Relaxed point defects in Lu2GeO5 (C2/c)

Each is one defect in a periodic cell, named by the atoms that it adds and removes. Nearby atoms may have rearranged, and its site needn't be the most stable one. Unless it was free, the lattice is the bulk crystal's, which may come from another functional.

One interstitial Ge atom (Ge13Lu24O60, charge +2), loosely relaxed in r2SCAN:
97
Lattice="-5.4057 0 8.7449 -7.343 10.1011 0.0128 -7.343 -10.1011 0.0128" pbc="T T T"
Lu -8.021 -8.301 0.273
Lu -8.038 -1.739 0.31
O -10.637 0.515 0.415
O -3.29 3.95 0.445
Lu -7.94 4.626 0.429
O -3.368 -2.725 0.505
O -8.143 -3.995 0.911
O -8.107 2.543 0.93
Ge -8.651 7.187 0.857
O -8.267 9.005 0.895
O -6.516 6.581 0.958
O -6.821 -6.674 1.165
O -6.821 -0.081 1.209
Lu -10.215 -4.183 1.43
O -2.58 1.44 1.443
O -5.499 -4.333 1.541
Lu -3.096 -0.623 1.492
Lu -10.241 2.438 1.482
O -9.995 -1.995 1.563
O -12.812 -0.999 1.552
O -5.385 2.255 1.598
O -10.084 4.655 1.562
Ge -11.101 -0.607 1.683
Ge -3.725 2.801 1.693
Ge -11.15 6.08 1.72
Ge -6.202 6.053 2.628
O -14.737 1.334 2.716
Ge -13.619 2.732 2.704
O -7.338 4.668 2.732
Ge -6.328 -0.671 2.785
O -11.879 -4.476 2.878
O -7.384 -2.072 2.947
O -4.617 -0.999 2.938
O -11.939 2.312 2.875
Lu -7.178 -4.265 2.995
Lu -14.489 -0.838 3.017
Lu -7.142 2.43 3
O -10.501 0.038 3.206
O -10.467 -6.758 3.264
O -10.611 6.698 3.27
O -9.235 -4.01 3.501
O -9.206 2.732 3.505
O -9.248 9.535 3.455
O -14.099 -2.876 3.83
O -6.826 0.476 4.021
O -14.155 3.824 3.977
Lu -9.332 5.003 4.042
Lu -9.266 -8.409 4.122
Lu -9.347 -1.714 4.065
Lu -10.695 -4.985 4.715
Lu -10.714 1.778 4.711
Lu -10.677 8.516 4.706
O -13.344 -0.535 4.832
O -5.946 2.837 4.82
O -6.059 -3.921 4.959
O -10.823 -9.365 5.288
O -10.846 -2.679 5.262
O -10.848 4.092 5.263
O -9.448 6.818 5.463
O -9.519 -6.678 5.624
O -9.591 0.025 5.552
Lu -12.925 -2.527 5.754
Lu -5.559 0.864 5.794
Lu -12.931 4.17 5.817
O -12.655 -4.707 5.907
O -15.439 1.089 5.943
O -12.641 1.993 5.903
O -8.122 4.451 5.871
Ge -13.781 -6.075 6.027
O -8.164 -2.192 5.951
O -5.269 -1.366 5.954
Ge -6.5 -2.656 6.078
Ge -13.76 0.628 6.089
Ge -16.249 -2.691 7.036
O -17.335 -1.263 7.125
Ge -8.958 0.669 7.062
Ge -8.951 -6.026 7.166
O -14.576 -2.262 7.195
O -7.25 0.996 7.235
O -10.017 2.091 7.168
O -10.026 -4.613 7.274
Lu -9.927 -2.395 7.295
Lu -17.169 0.993 7.319
Lu -9.829 4.288 7.299
O -14.578 4.411 7.325
O -13.252 -6.65 7.608
O -13.181 0.032 7.633
O -11.961 -2.688 7.832
O -13.412 6.992 7.781
O -11.932 -9.447 7.939
O -11.885 3.94 7.85
O -16.776 -3.81 8.276
O -9.591 -0.391 8.333
Lu -11.797 8.565 8.335
Lu -12.037 -4.918 8.438
O -16.817 2.905 8.385
Lu -11.903 1.637 8.467

One interstitial Ge atom (Ge13Lu24O60, charge +3, atomic moments summing to 0.8 μB), loosely relaxed in r2SCAN:
97
Lattice="-5.4057 0 8.7449 -7.343 10.1011 0.0128 -7.343 -10.1011 0.0128" pbc="T T T"
Lu -8.021 -8.235 0.276
Lu -8.037 -1.748 0.321
O -10.684 0.52 0.424
O -3.263 3.955 0.436
O -3.219 -2.769 0.462
Lu -7.952 4.514 0.451
Ge -8.644 7.194 0.631
O -8.139 -3.992 0.903
O -8.124 2.471 0.938
O -8.285 8.939 0.908
O -6.786 6.587 1.05
O -6.829 -6.602 1.211
O -6.795 -0.105 1.214
Lu -10.222 -4.171 1.42
O -2.578 1.451 1.449
O -5.456 -4.249 1.544
O -12.815 -1.072 1.545
Lu -3.074 -0.612 1.515
Lu -10.263 2.412 1.506
O -9.983 -1.986 1.569
O -5.393 2.268 1.591
O -10.041 4.655 1.553
Ge -11.115 -0.622 1.684
Ge -3.733 2.812 1.683
Ge -11.1 6.076 1.725
O -14.729 1.329 2.671
Ge -13.629 2.737 2.723
Ge -6.28 6.032 2.702
O -11.934 -4.437 2.826
Ge -6.308 -0.708 2.787
O -7.368 4.624 2.769
O -4.601 -1.062 2.929
O -11.946 2.34 2.904
Lu -7.194 -4.3 2.967
O -7.38 -2.096 2.954
Lu -14.485 -0.842 3.018
Lu -7.151 2.382 3.008
O -10.53 0.037 3.209
O -10.411 6.758 3.185
O -10.488 -6.736 3.256
O -9.253 -4.011 3.479
O -9.212 2.715 3.522
O -9.228 9.574 3.459
O -14.168 -2.884 3.882
Lu -9.349 -1.713 4.046
O -6.796 0.445 4.026
O -14.197 3.799 4.012
Lu -9.259 -8.374 4.113
Lu -9.321 4.982 4.088
Lu -10.718 -4.98 4.689
Lu -10.716 1.762 4.732
Lu -10.639 8.542 4.708
O -13.357 -0.529 4.829
O -5.976 2.842 4.821
O -6.006 -3.925 4.898
O -10.814 -9.339 5.283
O -10.852 -2.673 5.254
O -10.853 4.078 5.279
O -9.527 6.784 5.515
O -9.541 -6.653 5.637
O -9.586 0.003 5.572
Lu -12.94 -2.51 5.778
Lu -5.551 0.892 5.794
Lu -12.937 4.166 5.824
O -12.659 -4.691 5.873
O -8.141 -2.215 5.92
O -5.243 -1.34 5.921
O -15.434 1.125 5.941
O -12.634 1.987 5.93
O -8.122 4.473 5.916
Ge -13.779 -6.058 6.029
Ge -6.466 -2.637 5.977
Ge -13.766 0.633 6.09
Ge -16.287 -2.708 7.068
O -17.309 -1.225 7.108
Ge -8.941 0.66 7.075
Ge -8.95 -6.003 7.172
O -14.599 -2.343 7.23
O -10.007 2.078 7.188
O -10.009 -4.583 7.305
Lu -9.922 -2.383 7.251
Lu -17.16 1.036 7.31
O -7.235 0.998 7.253
Lu -9.845 4.286 7.32
O -14.575 4.438 7.337
O -13.204 -6.63 7.596
O -13.19 -0.006 7.62
O -13.346 7.013 7.685
O -11.949 -2.68 7.829
O -11.89 3.912 7.866
O -11.933 -9.433 7.959
O -16.91 -3.768 8.33
O -9.557 -0.421 8.344
Lu -11.765 8.624 8.292
Lu -12.012 -4.895 8.436
O -16.805 2.93 8.4
Lu -11.888 1.595 8.466

O in place of one Lu atom (Ge12Lu23O61, charge +1), loosely relaxed in r2SCAN:
96
Lattice="-5.4057 0 8.7449 -7.343 10.1011 0.0128 -7.343 -10.1011 0.0128" pbc="T T T"
Lu -7.932 -8.48 0.344
Lu -8.033 -1.745 0.322
Lu -8.04 5.008 0.322
O -3.219 -2.867 0.478
O -10.628 0.52 0.453
O -3.324 3.943 0.662
O -8.089 9.403 0.78
O -8.185 -3.991 0.877
O -8.132 2.698 0.894
O -6.932 -6.608 1.245
O -6.894 -0.04 1.173
O -6.786 6.65 1.155
O -2.609 1.31 1.287
Lu -2.819 -0.87 1.389
O -5.474 -4.377 1.487
Lu -10.245 -4.143 1.459
O -12.751 -1.148 1.522
O -5.452 2.226 1.545
Lu -10.222 2.499 1.451
O -9.984 4.678 1.464
O -9.944 -1.971 1.604
Ge -3.754 2.565 1.65
Ge -11.102 -0.623 1.707
Ge -11.114 6.037 1.661
O -14.505 1.224 2.512
Ge -6.277 -0.678 2.696
Ge -13.635 2.726 2.726
Ge -6.246 6.051 2.727
O -4.572 -1.061 2.782
O -11.917 -4.602 2.891
Lu -7.171 -4.322 2.935
O -7.367 -2.077 2.872
Lu -14.513 -0.874 2.936
O -11.905 2.428 2.868
Lu -7.158 2.477 2.944
O -7.398 4.698 2.879
O -10.574 -0.004 3.264
O -10.706 6.438 3.321
O -9.232 8.998 3.364
O -10.923 -7.206 3.513
O -9.255 -4.061 3.49
O -9.231 2.704 3.5
O -13.949 -2.839 3.95
O -6.789 0.484 3.925
O -14.089 3.837 4.01
Lu -9.29 -1.681 4.089
Lu -9.319 4.914 4.126
O -10.101 -8.215 4.166
Lu -10.763 8.22 4.553
Lu -10.767 1.764 4.697
Lu -10.77 -4.831 4.786
O -5.983 -3.882 4.783
O -13.41 -0.44 4.795
O -6.067 2.854 4.836
O -10.842 -9.053 4.937
O -10.818 -2.651 5.294
O -10.82 3.993 5.365
O -9.552 0.096 5.549
O -9.526 6.686 5.534
O -9.703 -6.53 5.615
Lu -12.919 -2.375 5.841
O -5.3 -1.302 5.778
Lu -5.697 0.89 5.793
Lu -12.927 4.252 5.825
O -8.116 -2.253 5.936
O -12.72 -4.647 5.974
Ge -6.421 -2.69 5.998
O -12.632 2.04 5.988
O -8.157 4.42 6.003
Ge -13.8 -6.066 6.091
Ge -13.81 0.7 6.069
O -15.442 1.255 6.142
Ge -8.976 -6.06 7.148
Ge -16.324 -2.703 7.056
O -17.414 -1.285 7.072
Ge -8.983 0.658 7.12
O -14.639 -2.297 7.228
O -7.277 1.021 7.208
O -14.633 4.457 7.234
O -10.085 -4.655 7.274
Lu -17.109 0.915 7.35
Lu -9.83 -2.469 7.367
O -10.033 2.066 7.37
Lu -9.85 4.258 7.415
O -13.135 -0.06 7.528
O -13.154 6.775 7.543
O -13.211 -6.715 7.618
O -11.887 -9.427 7.711
O -11.91 -2.68 7.878
O -11.934 4.024 7.901
O -16.848 -3.795 8.342
O -9.504 -0.519 8.318
Lu -12.079 -4.957 8.447
Lu -12.036 1.704 8.432
O -16.849 2.883 8.368
Lu -11.955 8.424 8.423

O in place of one Lu atom (Ge12Lu23O61, charge -1), loosely relaxed in r2SCAN:
96
Lattice="-5.4057 0 8.7449 -7.343 10.1011 0.0128 -7.343 -10.1011 0.0128" pbc="T T T"
Lu -8.115 -1.735 0.321
O -3.247 3.86 0.264
Lu -8.043 4.956 0.286
Lu -7.97 -8.43 0.364
O -10.612 0.439 0.448
O -3.239 -2.783 0.459
O -8.085 2.681 0.887
O -8.168 -3.99 0.96
O -8.205 9.404 0.968
O -6.848 -6.619 1.183
O -6.907 -0.026 1.196
O -6.934 6.697 1.153
O -2.637 1.352 1.276
Lu -2.972 -0.785 1.395
Lu -10.243 -4.37 1.532
O -5.35 2.271 1.544
Lu -10.17 2.421 1.452
O -9.971 4.67 1.488
O -5.433 -4.322 1.579
O -10.012 -2.066 1.623
O -12.841 -1.113 1.624
Ge -3.647 2.753 1.591
Ge -11.058 6.078 1.626
Ge -11.141 -0.693 1.697
O -14.52 1.308 2.554
Ge -6.319 -0.649 2.729
Ge -13.594 2.791 2.708
Ge -6.353 6.199 2.735
O -4.654 -1.192 2.814
O -10.49 -6.285 2.897
O -11.982 -4.095 2.944
O -7.43 -2.009 2.946
O -11.878 2.441 2.857
Lu -7.071 2.512 2.93
O -7.325 4.7 2.859
Lu -7.165 -4.21 2.97
Lu -14.534 -0.75 3.01
O -10.567 0.001 3.217
O -10.448 6.621 3.204
O -9.159 2.688 3.497
O -9.206 -3.988 3.603
O -9.425 9.311 3.644
O -9.993 -9.545 4
O -14.318 -2.805 3.991
O -6.681 0.555 3.954
O -14.055 3.939 3.964
Lu -9.404 -1.759 4.083
Lu -9.288 4.92 4.051
Lu -10.777 -5.011 4.663
Lu -10.728 1.764 4.686
Lu -11.081 8.065 4.708
O -5.774 -3.727 4.795
O -13.275 -0.477 4.794
O -5.873 2.887 4.801
O -3.453 0.272 5.177
O -10.841 4.022 5.221
O -10.879 -2.676 5.346
O -9.501 0.045 5.505
O -9.923 -6.704 5.746
O -9.734 6.612 5.714
Lu -12.967 -2.458 5.811
Lu -5.587 0.917 5.83
Lu -12.907 4.239 5.8
O -12.697 -4.656 5.933
O -8.201 -2.374 5.942
O -12.652 2.052 5.921
O -8.107 4.409 5.874
O -5.444 -1.301 5.997
Ge -13.755 -6.077 6.054
Ge -6.514 -2.733 6.084
Ge -13.749 0.651 6.074
O -15.417 1.015 6.083
Ge -9.057 -6.086 7.134
Ge -8.97 0.675 7.063
O -10.067 2.073 7.143
Ge -16.404 -2.711 7.186
O -14.706 -2.279 7.212
O -7.262 1.025 7.182
O -14.681 4.438 7.151
Lu -17.112 0.906 7.303
Lu -9.851 4.33 7.274
Lu -9.923 -2.473 7.365
O -17.493 -1.333 7.368
O -10.039 -4.64 7.509
O -13.206 -6.694 7.603
O -13.058 -0.032 7.557
O -13.225 6.725 7.6
O -11.911 -9.402 7.81
O -11.92 4.031 7.844
O -12.004 -2.691 7.89
O -9.547 -0.458 8.293
O -16.822 -3.87 8.437
Lu -11.956 1.728 8.441
O -16.733 2.816 8.4
Lu -12.064 -4.938 8.478
Lu -12.095 8.486 8.496

O in place of one Lu atom (Ge12Lu23O61, charge -3), loosely relaxed in r2SCAN:
96
Lattice="-5.4057 0 8.7449 -7.343 10.1011 0.0128 -7.343 -10.1011 0.0128" pbc="T T T"
Lu -8.041 -8.339 0.204
Lu -8.094 -1.688 0.317
Lu -8.032 4.964 0.328
O -3.227 -2.903 0.447
O -3.379 3.878 0.494
O -10.133 0.453 0.62
O -8.111 -3.975 0.93
O -8.087 2.731 0.93
O -8.084 9.34 0.856
O -6.707 6.611 1.103
O -6.962 -6.669 1.25
O -6.817 -0.067 1.153
Lu -10.18 -4.276 1.427
Lu -2.798 -0.875 1.409
O -2.639 1.313 1.356
Lu -10.206 2.469 1.392
O -5.428 -4.427 1.548
O -12.704 -1.034 1.461
O -9.984 -2.088 1.634
O -5.428 2.249 1.618
Ge -11.015 -0.617 1.668
Ge -3.727 2.667 1.72
O -9.88 4.741 1.684
Ge -11.079 6.07 1.712
O -4.578 -1.179 2.724
Ge -6.242 -0.669 2.709
Ge -13.641 2.709 2.726
Ge -6.208 6.062 2.704
O -11.945 2.263 2.815
O -11.874 -4.5 2.854
O -7.37 -2.042 2.911
Lu -14.432 -0.842 2.905
O -14.749 1.331 2.864
O -7.346 4.707 2.897
Lu -7.146 -4.27 2.96
Lu -7.146 2.496 3.01
O -10.428 -6.818 3.247
O -10.666 -0.138 3.338
O -10.651 6.637 3.313
O -9.144 9.313 3.433
O -9.213 -4.068 3.52
O -9.246 2.641 3.486
O -13.959 -2.801 3.88
O -6.745 0.515 3.909
O -14.071 3.855 3.985
Lu -9.368 4.954 4.044
Lu -9.343 -1.77 4.074
Lu -9.302 -8.515 4.286
Lu -10.718 -5.013 4.736
Lu -10.768 1.701 4.674
Lu -10.704 8.469 4.676
O -6.016 -3.932 4.836
O -13.316 -0.491 4.819
O -3.653 0.54 4.793
O -5.957 2.876 4.877
O -10.841 -2.696 5.291
O -10.876 4.031 5.278
O -9.288 6.748 5.381
O -9.501 0.053 5.512
O -9.556 -6.697 5.571
Lu -5.46 0.849 5.744
Lu -12.911 -2.448 5.813
O -8.216 4.306 5.836
O -12.73 -4.674 5.858
O -8.165 -2.335 5.935
O -5.386 -1.368 5.855
O -12.643 2.026 5.936
Lu -12.951 4.21 5.854
Ge -6.469 -2.744 6.045
O -15.43 1.162 5.994
Ge -13.848 -6.052 6.084
Ge -13.799 0.655 6.076
Ge -16.299 -2.724 7.003
O -17.573 -1.518 7.02
O -10.113 -4.7 7.124
Ge -8.939 0.644 7.072
O -7.271 1.143 7.137
Ge -9.056 -6.188 7.175
O -14.627 -2.241 7.219
Lu -9.861 -2.529 7.345
O -10.082 2.001 7.268
Lu -9.838 4.203 7.327
O -14.676 4.343 7.279
O -11.831 -8.175 7.393
O -13.085 -0.007 7.556
O -13.224 6.718 7.596
O -13.608 -6.333 7.796
O -11.99 -9.567 7.941
O -11.941 -2.696 7.887
O -11.914 4.02 7.882
O -16.695 -3.912 8.255
O -9.393 -0.555 8.274
Lu -11.929 8.407 8.407
Lu -12.01 -4.977 8.47
Lu -12.012 1.72 8.483
O -16.94 3.22 8.673

O in place of one Lu atom (Ge12Lu23O61, charge -5), loosely relaxed in r2SCAN:
96
Lattice="-5.4057 0 8.7449 -7.343 10.1011 0.0128 -7.343 -10.1011 0.0128" pbc="T T T"
Lu -8.134 -8.52 0.13
Lu -8.025 -1.786 0.377
Lu -8.075 5.02 0.4
O -3.35 3.858 0.458
O -3.264 -2.925 0.55
O -10.195 0.535 0.631
O -8.11 -4.144 0.92
O -8.095 9.514 0.885
O -8.1 2.737 0.99
O -7.02 -6.929 1.192
O -6.832 -0.045 1.224
Lu -10.286 2.584 1.238
O -6.768 6.675 1.19
O -2.71 1.274 1.327
Lu -10.194 -4.3 1.444
O -12.739 -0.957 1.43
Lu -2.81 -0.896 1.416
O -5.501 -4.413 1.531
O -10.008 -2.082 1.526
Ge -11.033 -0.596 1.644
O -5.435 2.317 1.658
Ge -3.712 2.674 1.712
O -9.935 4.766 1.779
Ge -11.166 6.066 1.814
O -4.584 -1.245 2.718
O -11.964 2.038 2.656
Ge -13.645 2.57 2.685
Ge -6.225 6.037 2.742
Ge -6.227 -0.668 2.769
O -11.895 -4.564 2.878
O -7.382 -2.042 2.891
Lu -14.45 -0.891 2.94
O -7.403 4.706 2.944
Lu -7.18 -4.292 2.999
Lu -7.219 2.461 3.016
O -10.319 -6.749 3.183
O -14.792 1.316 3.219
O -10.735 -0.243 3.349
O -9.123 8.827 3.299
O -9.261 -3.984 3.488
O -9.337 2.621 3.455
O -10.91 6.474 3.497
O -13.66 3.929 3.769
O -13.868 -2.807 3.932
O -6.628 0.534 3.977
Lu -9.38 -1.785 4.097
Lu -9.468 4.871 4.103
Lu -9.289 -8.18 4.575
Lu -10.889 1.698 4.597
O -3.481 0.482 4.656
Lu -10.684 8.396 4.677
Lu -10.659 -5.087 4.782
O -5.953 2.932 4.759
O -13.492 -0.538 4.941
O -6.195 -3.958 4.973
O -8.489 -6.137 5.304
O -10.845 -2.68 5.34
O -10.979 3.936 5.323
O -9.309 6.654 5.448
O -9.617 0.13 5.487
Lu -5.15 1.076 5.746
O -5.344 -1.322 5.825
O -12.761 -4.674 5.903
Lu -12.903 -2.481 5.879
O -8.183 -2.184 5.948
Lu -13.292 4.119 5.918
O -8.23 4.217 5.906
O -10.658 -7.114 6.025
Ge -13.837 -6.083 6.04
O -12.733 1.977 5.967
Ge -6.495 -2.641 6.09
Ge -13.894 0.623 6.202
O -15.505 1.222 6.278
Ge -9.188 -6.304 7.011
O -10.089 -4.695 7.036
O -17.521 -1.51 7.013
Ge -8.978 0.65 7.04
O -7.307 1.136 7.009
Ge -16.304 -2.771 7.053
O -14.624 -2.314 7.289
Lu -9.951 4.18 7.33
Lu -9.847 -2.579 7.376
O -10.119 1.985 7.407
O -13.326 -6.658 7.616
O -13.104 -0.045 7.643
O -14.793 4.127 7.635
O -13.35 6.885 7.699
O -12.033 -9.463 7.777
O -11.906 -2.736 7.935
O -12.019 4.056 7.891
O -9.357 -0.595 8.23
O -16.751 -3.952 8.285
Lu -11.96 8.666 8.326
Lu -11.863 -5.216 8.465
Lu -12.053 1.727 8.538
O -17.206 3.372 8.649

O in place of one Lu atom (Ge12Lu23O61, charge -2, atomic moments summing to 0.9 μB), loosely relaxed in r2SCAN:
96
Lattice="-5.4057 0 8.7449 -7.343 10.1011 0.0128 -7.343 -10.1011 0.0128" pbc="T T T"
O -3.305 3.921 0.276
Lu -8.046 4.99 0.3
Lu -7.948 -8.48 0.351
Lu -8.069 -1.753 0.355
O -10.63 0.467 0.453
O -3.251 -2.759 0.56
O -8.153 9.452 0.831
O -8.186 -4.024 0.933
O -8.093 2.684 0.882
O -6.853 -6.653 1.197
O -6.883 -0.015 1.216
O -2.621 1.397 1.233
O -6.993 6.749 1.21
Lu -10.177 2.45 1.444
Lu -10.257 -4.326 1.499
Lu -2.88 -0.751 1.462
O -5.35 2.306 1.545
O -9.983 4.696 1.498
O -5.479 -4.344 1.57
O -9.983 -2.054 1.588
O -12.794 -1.159 1.563
Ge -3.642 2.776 1.597
Ge -11.117 -0.687 1.697
Ge -11.112 6.08 1.684
O -14.5 1.225 2.537
Ge -6.293 -0.678 2.739
Ge -13.602 2.711 2.706
Ge -6.359 6.167 2.746
O -4.619 -1.152 2.842
O -7.348 4.681 2.839
O -10.431 -6.29 2.895
O -11.988 -4.167 2.893
O -7.409 -2.05 2.896
O -11.874 2.397 2.852
Lu -7.08 2.484 2.92
Lu -7.19 -4.299 2.972
Lu -14.569 -0.859 2.98
O -10.562 -0.04 3.242
O -10.68 6.455 3.35
O -9.268 8.975 3.394
O -9.172 2.669 3.489
O -9.221 -3.958 3.583
O -10.392 -8.933 4.039
O -6.755 0.515 3.951
O -14.074 3.839 3.969
O -14.217 -2.872 4.056
Lu -9.356 -1.754 4.12
Lu -9.318 4.896 4.061
Lu -10.779 -5.004 4.629
Lu -10.774 8.242 4.638
Lu -10.73 1.748 4.692
O -6.011 -3.896 4.829
O -13.313 -0.515 4.807
O -5.891 2.862 4.792
O -10.839 -9.518 5.188
O -10.857 3.986 5.242
O -10.841 -2.693 5.363
O -9.533 0.055 5.541
O -9.646 6.575 5.689
O -9.882 -6.609 5.757
Lu -12.927 -2.468 5.842
Lu -5.649 0.872 5.816
Lu -12.943 4.202 5.803
O -5.371 -1.333 5.86
O -12.633 2.009 5.947
O -8.108 4.365 5.885
O -12.676 -4.685 5.952
O -8.161 -2.289 5.993
Ge -13.752 -6.103 6.058
Ge -6.472 -2.725 6.057
Ge -13.755 0.623 6.082
O -15.402 1.075 6.097
Ge -16.37 -2.704 7.148
O -17.449 -1.293 7.135
Ge -8.996 0.678 7.104
Ge -9.045 -6.036 7.172
O -14.668 -2.309 7.247
O -7.286 1.024 7.186
O -10.068 2.095 7.185
O -14.665 4.436 7.202
Lu -17.111 0.958 7.281
Lu -9.879 4.359 7.268
Lu -9.881 -2.458 7.414
O -13.196 -6.72 7.604
O -10.002 -4.607 7.615
O -13.076 -0.05 7.578
O -13.195 6.768 7.6
O -11.894 -9.432 7.766
O -11.971 -2.702 7.91
O -11.933 4.047 7.857
O -9.572 -0.449 8.33
O -16.9 -3.783 8.434
Lu -11.959 1.723 8.446
O -16.762 2.841 8.404
Lu -12.059 -4.958 8.479
Lu -12.029 8.494 8.453

O in place of one Lu atom (Ge12Lu23O61, charge -4, atomic moments summing to 0.9 μB), loosely relaxed in r2SCAN:
96
Lattice="-5.4057 0 8.7449 -7.343 10.1011 0.0128 -7.343 -10.1011 0.0128" pbc="T T T"
Lu -8.105 -8.521 0.164
Lu -8.057 -1.751 0.36
Lu -8.059 5.022 0.364
O -3.277 -2.92 0.538
O -3.315 3.85 0.475
O -10.18 0.518 0.649
O -8.108 -4.142 0.915
O -8.11 9.487 0.895
O -8.109 2.749 0.959
O -6.973 -6.908 1.199
O -6.814 -0.056 1.186
O -6.789 6.672 1.192
O -2.701 1.274 1.349
Lu -10.265 2.543 1.327
Lu -10.192 -4.288 1.438
O -12.745 -0.949 1.441
Lu -2.826 -0.896 1.435
O -10.014 -2.083 1.55
O -5.476 -4.468 1.564
O -5.439 2.3 1.637
Ge -11.039 -0.602 1.657
Ge -3.721 2.667 1.719
O -9.892 4.764 1.751
Ge -11.14 6.048 1.795
O -4.603 -1.242 2.737
Ge -6.252 -0.688 2.738
O -11.971 2.102 2.739
Ge -13.663 2.591 2.724
Ge -6.228 6.048 2.74
O -11.893 -4.533 2.857
O -7.401 -2.059 2.853
Lu -14.462 -0.883 2.945
Lu -7.18 -4.287 2.987
Lu -7.195 2.463 3.001
O -7.367 4.692 2.977
O -10.395 -6.782 3.224
O -14.818 1.311 3.161
O -10.732 -0.224 3.358
O -9.15 8.967 3.363
O -9.258 -3.99 3.485
O -9.306 2.62 3.473
O -10.847 6.488 3.464
O -13.901 -2.804 3.929
O -6.757 0.485 3.943
O -13.827 3.895 3.87
Lu -9.378 -1.784 4.094
Lu -9.404 4.896 4.094
Lu -9.346 -8.31 4.495
Lu -10.841 1.675 4.631
O -3.595 0.483 4.718
Lu -10.71 8.392 4.687
Lu -10.704 -5.027 4.763
O -5.939 2.854 4.785
O -6.164 -3.964 4.943
O -13.49 -0.516 4.931
O -8.76 -6.169 5.237
O -10.864 -2.687 5.326
O -10.913 3.962 5.325
O -9.295 6.664 5.44
O -9.61 0.08 5.519
Lu -5.363 0.897 5.742
O -5.397 -1.353 5.791
O -12.76 -4.683 5.869
Lu -12.929 -2.472 5.866
Lu -13.037 4.168 5.9
O -8.19 4.221 5.911
O -10.51 -7.055 6.027
Ge -13.803 -6.114 6.035
O -8.198 -2.235 5.954
O -12.687 1.99 5.964
Ge -6.514 -2.689 6.092
Ge -13.888 0.664 6.175
O -15.486 1.305 6.219
Ge -16.312 -2.762 7.047
O -17.55 -1.521 7.006
Ge -9.108 -6.222 7.075
O -10.088 -4.675 7.082
Ge -8.992 0.633 7.069
O -7.322 1.118 7.052
O -14.638 -2.292 7.281
Lu -9.876 -2.552 7.376
O -10.115 1.987 7.377
Lu -9.873 4.177 7.352
O -14.702 4.263 7.443
O -13.266 -6.67 7.611
O -13.134 -0.018 7.627
O -13.309 6.865 7.685
O -12.063 -9.49 7.759
O -11.939 -2.737 7.93
O -11.949 4.064 7.907
O -16.738 -3.946 8.286
O -9.394 -0.586 8.271
Lu -11.961 8.645 8.349
Lu -11.895 -5.16 8.484
Lu -12.047 1.725 8.522
O -17.074 3.352 8.666

O in place of one Ge atom (Ge11Lu24O61, charge -2), loosely relaxed in r2SCAN:
96
Lattice="-5.4057 0 8.7449 -7.343 10.1011 0.0128 -7.343 -10.1011 0.0128" pbc="T T T"
Lu -8.204 -1.621 0.292
O -10.38 0.457 0.304
Lu -8.045 4.954 0.315
O -3.209 -2.809 0.441
Lu -7.879 -8.494 0.543
O -3.4 4.021 0.496
O -8.245 -3.889 0.838
O -8.123 9.354 0.825
O -8.096 2.696 0.944
O -6.911 -0.042 1.229
O -6.846 6.639 1.155
Lu -10.225 2.501 1.325
Lu -10.325 -4.068 1.414
O -10.106 -1.94 1.393
Lu -2.839 -0.817 1.416
O -2.66 1.391 1.411
O -5.475 -4.257 1.459
O -12.73 -1.091 1.513
O -10.039 4.71 1.486
O -7.201 -6.391 1.611
O -5.45 2.308 1.649
Ge -11.116 -0.372 1.744
Ge -3.754 2.769 1.671
Ge -11.106 6.134 1.657
O -11.679 1.413 2.425
Ge -6.29 -0.697 2.748
O -14.861 1.24 2.666
Ge -6.333 6.085 2.744
O -4.578 -1.052 2.811
O -13.725 3.554 2.838
O -11.982 -4.438 2.884
Lu -7.235 -4.389 2.863
O -7.34 -2.119 2.929
Lu -14.448 -0.771 2.902
O -7.418 4.676 2.891
Lu -7.183 2.464 3.03
O -10.546 -6.793 3.264
O -10.267 -0.313 3.316
O -10.588 6.647 3.254
O -9.211 9.387 3.448
O -9.297 -4.042 3.453
O -9.296 2.692 3.47
Lu -9.121 -8.364 4.002
O -7.317 -6.469 3.989
O -14.136 -2.851 3.974
O -6.755 0.479 3.98
Lu -9.371 4.967 4.094
Lu -9.224 -1.899 4.154
Lu -10.812 1.502 4.427
Lu -10.78 -5.022 4.672
Lu -10.692 8.513 4.658
O -6.105 -4.057 4.775
O -13.214 -0.528 4.789
O -5.996 2.82 4.945
O -10.785 -9.4 5.246
O -10.823 -2.77 5.316
O -10.9 4.08 5.266
O -9.506 6.757 5.477
O -9.557 -6.635 5.564
O -9.582 0.044 5.647
O -12.611 2 5.731
Lu -12.907 -2.493 5.781
O -5.343 -1.411 5.803
Lu -5.529 0.81 5.839
Lu -12.967 4.121 5.799
O -15.409 1.081 5.904
O -12.71 -4.724 6.007
Ge -6.409 -2.825 6.006
O -8.098 -2.357 6.021
Ge -13.72 0.646 5.997
O -8.151 4.379 5.983
Ge -13.804 -6.14 6.215
Ge -16.332 -2.704 7.042
Ge -9.041 -6.046 7.133
O -14.649 -2.25 7.14
O -17.446 -1.32 7.106
Ge -8.952 0.712 7.155
O -10.08 -4.626 7.33
Lu -17.153 0.868 7.292
O -7.24 1.068 7.258
Lu -9.92 4.257 7.321
O -14.662 4.36 7.263
Lu -9.873 -2.406 7.367
O -10.021 2.092 7.467
O -13.106 6.673 7.542
O -13.147 0.091 7.565
O -13.209 -6.623 7.818
O -12.002 3.956 7.828
O -11.876 -9.45 7.881
O -11.983 -2.602 7.851
O -16.916 -3.82 8.264
O -16.925 2.86 8.319
Lu -12.087 -4.78 8.429
O -9.501 -0.465 8.363
Lu -11.967 1.711 8.543
Lu -11.962 8.43 8.46
